Relaxed structures: Fm-3m YP(100) on F-43m BeTe(100)

2 cells of YP(100) on 2 of BeTe(100), with [010] along [001]; the film is strained by −0.4% and −0.4% in the plane and +0.3% along its normal. The learned potential PET-MAD placed the film on the substrate, for up to three pairs of terminations. DFT then relaxed up to 6 Å on each side of the interface, with the rest of the substrate held and the rest of the film rigid, and the same atoms of each slab alone.

The interface (14 Be, 10 P, 14 Te and 10 Y atoms), relaxed in r2SCAN+rVV10:
48
Lattice="3.9915 3.9915 0 -3.9915 3.9915 0 0 0 44.8" pbc="T T F"
Te -1.991 3.789 6.693
Te 1.998 4.192 6.695
Be -1.915 5.987 6.938
Be 0.003 0.01 8.157
Be 0.004 3.984 8.16
Te 0.015 1.995 9.616
Te -0.015 5.99 9.607
Be -1.996 1.996 11.013
Be 1.996 1.996 11.013
Te -1.996 3.992 12.424
Te 1.996 3.992 12.424
Be 0 0 13.835
Be 0 3.991 13.835
Te 0 1.996 15.247
Te 0 5.987 15.247
Be -1.996 1.996 16.658
Be 1.996 1.996 16.658
Te -1.996 3.992 18.069
Te 1.996 3.992 18.069
Be 0 0.016 19.471
Be 0 3.982 19.475
Te -0.001 1.995 20.901
Te 0 5.996 20.853
Be -1.952 5.978 22.285
Be 1.95 5.978 22.286
Te -2.062 4.001 23.697
Te 2.059 4 23.697
Be -0.002 3.436 24.716
P -0.003 2.518 26.66
Y -2.03 4.475 26.798
Y 2.024 4.475 26.798
P -0.003 6.42 26.802
Y -0.003 2.508 29.611
P -2.015 4.488 29.602
P 2.009 4.489 29.602
Y -0.003 6.48 29.591
P -0.003 2.49 32.438
Y -1.999 4.486 32.438
Y 1.992 4.486 32.438
P -0.004 6.482 32.438
Y -0.004 2.492 35.284
P -2.003 4.488 35.258
P 1.989 4.488 35.258
Y -0.004 6.483 35.284
Y -2 4.49 38.015
Y 1.992 4.49 38.015
P -0.004 2.494 38.135
P -0.004 6.485 38.135

The strained slab of Fm-3m YP(100) alone (10 P and 10 Y atoms), relaxed in r2SCAN+rVV10:
20
Lattice="3.9915 3.9915 0 -3.9915 3.9915 0 0 0 25.6" pbc="T T F"
P -0.003 2.492 7.103
P -0.003 6.484 7.103
Y -1.999 4.489 7.222
Y 1.992 4.489 7.222
Y -0.004 2.49 9.953
P -2.002 4.487 9.979
P 1.99 4.487 9.979
Y -0.004 6.482 9.953
P -0.001 2.49 12.8
Y -1.997 4.485 12.8
Y 1.994 4.485 12.8
P -0.001 6.481 12.8
Y -0.002 2.491 15.647
P -2.001 4.487 15.621
P 1.991 4.487 15.621
Y -0.002 6.483 15.647
Y -1.998 4.489 18.378
Y 1.994 4.489 18.378
P -0.001 2.493 18.497
P -0.001 6.484 18.497

The interface (14 Be, 10 P, 14 Te and 10 Y atoms), relaxed in r2SCAN+rVV10:
48
Lattice="3.9915 3.9915 0 -3.9915 3.9915 0 0 0 48" pbc="T T F"
Te -1.99 3.984 6.836
Be -3.439 3.992 8.594
Be -0.546 3.994 8.601
Te 0 1.996 9.846
Te 0.002 5.991 9.848
Be 1.996 2.022 11.271
Be 1.996 5.963 11.272
Te -1.996 3.992 12.674
Te 1.996 3.992 12.674
Be 0 0 14.085
Be 0 3.991 14.085
Te 0 1.996 15.496
Te 0 5.987 15.496
Be -1.996 1.996 16.908
Be 1.996 1.996 16.908
Te -1.996 3.992 18.319
Te 1.996 3.992 18.319
Be 0 0 19.73
Be 0 3.991 19.73
Te 0.001 1.996 21.143
Te 0 5.988 21.12
Be -1.971 5.989 22.533
Be 1.973 5.989 22.532
Te -1.995 3.993 23.957
Te 1.997 3.994 23.957
Be 0.001 0.543 25.184
Be 0.002 3.454 25.183
Te 0.012 1.999 26.965
P -3.962 3.967 29.848
P 0.029 4.043 29.846
Y -1.956 2.009 29.9
Y -1.978 6.001 29.901
P -1.96 2.01 32.686
Y -3.962 4.003 32.68
Y 0.029 4.008 32.679
P -1.972 6.001 32.686
Y -1.966 2.01 35.521
P -3.962 4.006 35.521
P 0.03 4.006 35.521
Y -1.966 6.001 35.521
P -1.969 2.012 38.342
P -1.969 6.003 38.342
Y -3.962 4.007 38.368
Y 0.029 4.007 38.368
Y -1.967 2.014 41.099
Y -1.967 6.005 41.099
P -3.962 4.009 41.218
P 0.03 4.009 41.218
